Relaxed surfaces of CuGa5O8 (F-43m)

Miller indices refer to the conventional cell with roughly a = 8.5 Å. A slab's termination, or an adsorbate's site, needn't be the most stable one. Unless it was free, the lattice is the bulk crystal's, which may come from another functional.

A (100) slab with OH added as an adsorbate (4 Cu, 20 Ga, 1 H and 33 O atoms), relaxed in RPBE with the first 29 atoms held:
58
Lattice="8.5365 0 0 0 8.5365 0 0 0 22.6765" pbc="T T F"
Cu 0 0 6.374
O 7.266 1.27 6.749
O 1.27 7.266 6.749
O 3.302 0.937 6.886
O 0.937 3.302 6.886
O 7.599 5.234 6.886
O 5.234 7.599 6.886
Ga 5.281 1.089 7.018
O 5.467 3.07 6.962
Ga 7.448 3.256 7.018
Ga 1.089 5.281 7.018
O 3.07 5.467 6.962
Ga 3.256 7.448 7.018
Ga 2.12 2.12 7.85
Ga 6.417 6.417 7.85
Ga 5.343 3.193 8.923
Ga 3.193 5.343 8.923
O 5.486 1.183 8.968
O 7.354 3.051 8.968
O 3.273 3.273 9.049
O 5.264 5.264 9.049
O 1.183 5.486 8.968
O 3.051 7.354 8.968
O 0.973 0.973 9.072
Ga 7.444 1.093 9.063
Ga 1.093 7.444 9.063
O 7.564 7.564 9.072
Cu 4.268 0 10.088
Cu 0 4.268 10.088
O 3.297 5.236 11.049
O 7.557 0.988 11.094
O 1.203 3.069 11.135
O 5.259 3.294 11.062
Ga 5.348 5.357 11.13
O 7.324 5.466 11.148
O 5.462 7.326 11.136
O 0.992 7.53 11.103
O 3.088 1.176 11.181
Ga 3.2 3.102 11.167
Ga 7.462 7.48 11.237
Ga 1.153 1.043 11.278
Ga 6.396 2.135 12.291
Ga 2.174 6.37 12.283
Ga 0.982 3.206 13.078
Ga 7.516 5.376 13.106
Ga 5.313 7.583 13.09
O 5.232 0.983 13.201
O 1.152 1.252 13.205
O 2.986 3.079 13.224
O 7.549 3.362 13.222
O 0.949 5.217 13.226
O 7.314 7.338 13.179
O 3.329 7.533 13.201
O 5.52 5.545 13.291
Ga 3.113 1.033 13.59
Cu 4.233 4.318 13.757
O 3.342 1.031 15.422
H 2.592 0.585 15.843

A (100) slab with OH added as an adsorbate (4 Cu, 20 Ga, 1 H and 33 O atoms), relaxed in RPBE with the first 29 atoms held:
58
Lattice="8.5365 0 0 0 8.5365 0 0 0 22.6765" pbc="T T F"
Cu 0 0 6.374
O 7.266 1.27 6.749
O 1.27 7.266 6.749
O 3.302 0.937 6.886
O 0.937 3.302 6.886
O 7.599 5.234 6.886
O 5.234 7.599 6.886
Ga 5.281 1.089 7.018
O 5.467 3.07 6.962
Ga 7.448 3.256 7.018
Ga 1.089 5.281 7.018
O 3.07 5.467 6.962
Ga 3.256 7.448 7.018
Ga 2.12 2.12 7.85
Ga 6.417 6.417 7.85
Ga 5.343 3.193 8.923
Ga 3.193 5.343 8.923
O 5.486 1.183 8.968
O 7.354 3.051 8.968
O 3.273 3.273 9.049
O 5.264 5.264 9.049
O 1.183 5.486 8.968
O 3.051 7.354 8.968
O 0.973 0.973 9.072
Ga 7.444 1.093 9.063
Ga 1.093 7.444 9.063
O 7.564 7.564 9.072
Cu 4.268 0 10.088
Cu 0 4.268 10.088
O 5.258 3.255 11.031
O 3.268 5.265 11.027
Ga 5.371 5.387 11.084
O 7.376 5.507 11.108
O 0.967 7.581 11.127
O 7.552 0.993 11.156
O 3.1 1.25 11.167
O 1.221 3.078 11.165
Ga 3.217 3.229 11.159
O 5.432 7.355 11.246
Ga 1.101 1.089 11.261
Ga 7.388 7.504 11.335
Ga 2.121 6.402 12.244
Ga 6.357 2.144 12.325
O 5.503 5.243 13.004
Ga 3.28 1.043 13.095
Ga 1.084 3.231 13.113
Ga 7.5 5.268 13.053
O 1.329 1.284 13.247
O 7.613 3.295 13.24
O 0.96 5.217 13.227
O 3.268 7.594 13.154
O 5.205 0.978 13.322
O 3.113 3.227 13.269
O 7.251 7.213 13.294
Ga 5.266 7.276 13.39
Cu 3.99 4.693 14.241
O 4.731 6.359 15.139
H 4.041 6.86 15.602

A (100) slab with OH added as an adsorbate (4 Cu, 20 Ga, 1 H and 33 O atoms), relaxed in RPBE with the first 29 atoms held:
58
Lattice="8.5365 0 0 0 8.5365 0 0 0 22.6765" pbc="T T F"
Cu 0 0 6.374
O 7.266 1.27 6.749
O 1.27 7.266 6.749
O 3.302 0.937 6.886
O 0.937 3.302 6.886
O 7.599 5.234 6.886
O 5.234 7.599 6.886
Ga 5.281 1.089 7.018
O 5.467 3.07 6.962
Ga 7.448 3.256 7.018
Ga 1.089 5.281 7.018
O 3.07 5.467 6.962
Ga 3.256 7.448 7.018
Ga 2.12 2.12 7.85
Ga 6.417 6.417 7.85
Ga 5.343 3.193 8.923
Ga 3.193 5.343 8.923
O 5.486 1.183 8.968
O 7.354 3.051 8.968
O 3.273 3.273 9.049
O 5.264 5.264 9.049
O 1.183 5.486 8.968
O 3.051 7.354 8.968
O 0.973 0.973 9.072
Ga 7.444 1.093 9.063
Ga 1.093 7.444 9.063
O 7.564 7.564 9.072
Cu 4.268 0 10.088
Cu 0 4.268 10.088
O 3.392 5.112 10.941
Ga 3.151 3.202 11.023
O 0.861 7.662 11.011
O 7.495 1.029 11.128
O 5.275 3.239 11.089
Ga 5.301 5.357 11.138
O 7.308 5.43 11.234
O 5.445 7.349 11.235
Ga 1.071 1.017 11.309
O 3.109 1.253 11.303
O 1.211 3.091 11.307
Ga 7.499 7.45 11.281
Ga 6.376 2.137 12.27
Ga 7.47 5.296 13.187
Ga 5.339 7.552 13.187
O 5.212 1.003 13.286
Ga 3.178 1.073 13.29
O 1.184 1.152 13.252
Ga 0.984 3.123 13.285
O 7.522 3.301 13.295
O 5.401 5.476 13.299
O 7.278 7.261 13.279
O 0.858 5.104 13.64
O 3.426 7.668 13.719
Cu 4.094 4.291 13.814
O 2.874 2.942 13.894
Ga 2.259 6.224 14.248
O 2.096 6.275 16.06
H 2.709 6.93 16.434

A (100) slab with O added as an adsorbate (4 Cu, 20 Ga and 33 O atoms), relaxed in RPBE with the first 29 atoms held:
57
Lattice="8.5365 0 0 0 8.5365 0 0 0 22.6765" pbc="T T F"
Cu 0 0 6.374
O 7.266 1.27 6.749
O 1.27 7.266 6.749
O 3.302 0.937 6.886
O 0.937 3.302 6.886
O 7.599 5.234 6.886
O 5.234 7.599 6.886
Ga 5.281 1.089 7.018
O 5.467 3.07 6.962
Ga 7.448 3.256 7.018
Ga 1.089 5.281 7.018
O 3.07 5.467 6.962
Ga 3.256 7.448 7.018
Ga 2.12 2.12 7.85
Ga 6.417 6.417 7.85
Ga 5.343 3.193 8.923
Ga 3.193 5.343 8.923
O 5.486 1.183 8.968
O 7.354 3.051 8.968
O 3.273 3.273 9.049
O 5.264 5.264 9.049
O 1.183 5.486 8.968
O 3.051 7.354 8.968
O 0.973 0.973 9.072
Ga 7.444 1.093 9.063
Ga 1.093 7.444 9.063
O 7.564 7.564 9.072
Cu 4.268 0 10.088
Cu 0 4.268 10.088
O 5.261 3.265 11.02
O 3.275 5.308 10.993
O 7.582 0.949 11.115
O 1.168 3.049 11.113
Ga 3.175 3.14 11.081
Ga 5.306 5.303 11.161
O 7.304 5.447 11.159
O 5.433 7.276 11.157
O 0.982 7.541 11.155
Ga 1.151 1.038 11.34
O 3.106 1.192 11.273
Ga 7.435 7.435 11.264
Ga 6.418 2.107 12.244
Ga 2.164 6.363 12.323
O 2.977 3.511 12.958
O 5.278 0.902 13.091
Ga 1.02 3.28 13.073
Ga 7.416 5.282 13.115
Ga 5.254 7.488 13.09
O 7.562 3.304 13.218
O 0.876 5.255 13.243
O 7.185 7.222 13.244
O 1.289 1.349 13.28
O 5.385 5.258 13.26
O 3.319 7.546 13.322
Ga 3.259 1.156 13.477
Cu 4.414 3.742 14.172
O 3.76 2.228 14.972

A (100) slab with CO added as an adsorbate (1 C, 4 Cu, 20 Ga and 33 O atoms), relaxed in RPBE with the first 29 atoms held:
58
Lattice="8.5365 0 0 0 8.5365 0 0 0 22.6765" pbc="T T F"
Cu 0 0 6.374
O 7.266 1.27 6.749
O 1.27 7.266 6.749
O 3.302 0.937 6.886
O 0.937 3.302 6.886
O 7.599 5.234 6.886
O 5.234 7.599 6.886
Ga 5.281 1.089 7.018
O 5.467 3.07 6.962
Ga 7.448 3.256 7.018
Ga 1.089 5.281 7.018
O 3.07 5.467 6.962
Ga 3.256 7.448 7.018
Ga 2.12 2.12 7.85
Ga 6.417 6.417 7.85
Ga 5.343 3.193 8.923
Ga 3.193 5.343 8.923
O 5.486 1.183 8.968
O 7.354 3.051 8.968
O 3.273 3.273 9.049
O 5.264 5.264 9.049
O 1.183 5.486 8.968
O 3.051 7.354 8.968
O 0.973 0.973 9.072
Ga 7.444 1.093 9.063
Ga 1.093 7.444 9.063
O 7.564 7.564 9.072
Cu 4.268 0 10.088
Cu 0 4.268 10.088
Ga 3.196 3.196 11.144
O 5.258 3.279 11.076
O 3.278 5.258 11.076
Ga 5.34 5.341 11.143
O 7.556 0.98 11.152
O 3.077 1.209 11.189
O 1.209 3.077 11.189
O 7.327 5.46 11.19
O 5.459 7.327 11.19
O 0.98 7.557 11.152
Ga 1.087 1.088 11.26
Ga 7.449 7.449 11.26
Ga 6.391 2.146 12.293
Ga 2.145 6.392 12.293
Ga 3.233 1.063 13.122
Ga 1.061 3.234 13.122
Ga 7.473 5.303 13.123
Ga 5.303 7.475 13.122
O 3.143 3.144 13.215
O 5.393 5.394 13.216
O 5.213 0.966 13.284
O 1.279 1.28 13.27
O 7.57 3.324 13.284
O 0.965 5.213 13.283
O 7.257 7.258 13.269
O 3.323 7.572 13.283
Cu 4.261 4.273 14.437
C 4.252 4.283 16.225
O 4.249 4.282 17.378

A (100) slab (4 Cu, 20 Ga and 32 O atoms), relaxed in RPBE with the first 29 atoms held:
56
Lattice="8.5365 0 0 0 8.5365 0 0 0 22.6765" pbc="T T F"
Cu 0 0 6.374
O 7.266 1.27 6.749
O 1.27 7.266 6.749
O 3.302 0.937 6.886
O 0.937 3.302 6.886
O 7.599 5.234 6.886
O 5.234 7.599 6.886
Ga 5.281 1.089 7.018
O 5.467 3.07 6.962
Ga 7.448 3.256 7.018
Ga 1.089 5.281 7.018
O 3.07 5.467 6.962
Ga 3.256 7.448 7.018
Ga 2.12 2.12 7.85
Ga 6.417 6.417 7.85
Ga 5.343 3.193 8.923
Ga 3.193 5.343 8.923
O 5.486 1.183 8.968
O 7.354 3.051 8.968
O 3.273 3.273 9.049
O 5.264 5.264 9.049
O 1.183 5.486 8.968
O 3.051 7.354 8.968
O 0.973 0.973 9.072
Ga 7.444 1.093 9.063
Ga 1.093 7.444 9.063
O 7.564 7.564 9.072
Cu 4.268 0 10.088
Cu 0 4.268 10.088
O 7.542 0.995 11.127
Ga 3.175 3.176 11.111
O 5.242 3.296 11.102
O 3.296 5.242 11.102
Ga 5.361 5.362 11.109
O 0.995 7.542 11.127
O 3.086 1.218 11.21
O 1.218 3.087 11.21
O 7.318 5.45 11.211
O 5.45 7.318 11.211
Ga 1.076 1.076 11.256
Ga 7.461 7.461 11.256
Ga 6.389 2.148 12.326
Ga 2.148 6.389 12.327
Ga 3.18 1.014 13.158
O 1.199 1.198 13.214
Ga 1.013 3.18 13.158
Ga 7.523 5.358 13.16
O 7.34 7.339 13.214
Ga 5.358 7.523 13.16
O 5.208 0.966 13.291
O 7.57 3.329 13.291
O 0.966 5.208 13.291
O 3.329 7.571 13.291
O 2.997 2.998 13.438
O 5.542 5.542 13.448
Cu 4.271 4.268 13.801
